Relaxed crystal structures

LaCu2O4 (I41/a), relaxed in PBE:
{"group": "I4_1/a", "origin": 2, "cell": {"a": 5.935, "c": 9.825}, "sites": [["La", "4a", 0, 0.25, 0.125], ["Cu", "8d", 0, 0, 0.5], ["O", "16f", 0.1462, 0.0261, 0.3261]]}

Ag2LaO4 (I41/a), relaxed in PBE:
{"group": "I4_1/a", "origin": 2, "cell": {"a": 6.16, "c": 10.442}, "sites": [["La", "4a", 0, 0.25, 0.125], ["Ag", "8d", 0, 0, 0.5], ["O", "16f", 0.1514, 0.0497, 0.3221]]}

YPd2O4 (I41/a), relaxed in PBE:
{"group": "I4_1/a", "origin": 2, "cell": {"a": 5.803, "c": 10.07}, "sites": [["Y", "4a", 0, 0.25, 0.125], ["Pd", "8d", 0, 0, 0.5], ["O", "16f", 0.1583, 0.0593, 0.3233]]}

Nd2O3 (P-3m1), no spin, relaxed in PBE:
{"group": "P-3m1", "cell": {"a": 3.865, "c": 6.096}, "sites": [["Nd", "2d", "1/3", "2/3", 0.249], ["O", "2d", "1/3", "2/3", 0.6447], ["O", "1a", 0, 0, 0]]}

KAu2O4 (I41/a), relaxed in PBE:
{"group": "I4_1/a", "origin": 2, "cell": {"a": 6.68, "c": 10.168}, "sites": [["K", "4a", 0, 0.25, 0.125], ["Au", "8d", 0, 0, 0.5], ["O", "16f", 0.1486, 0.0018, 0.3303]]}

PbPdO2 (Imma), no spin, relaxed in PBE:
{"group": "Imma", "cell": {"a": 9.575, "b": 5.508, "c": 4.778}, "sites": [["Pb", "4e", 0, 0.25, 0.7714], ["Pd", "4c", 0.25, 0.25, 0.25], ["O", "8f", 0.3486, 0, 0]]}

TlPd2O4 (I41/a), relaxed in PBE:
{"group": "I4_1/a", "origin": 2, "cell": {"a": 5.839, "c": 10.337}, "sites": [["Tl", "4a", 0, 0.25, 0.125], ["Pd", "8d", 0, 0, 0.5], ["O", "16f", 0.1663, 0.0485, 0.3321]]}
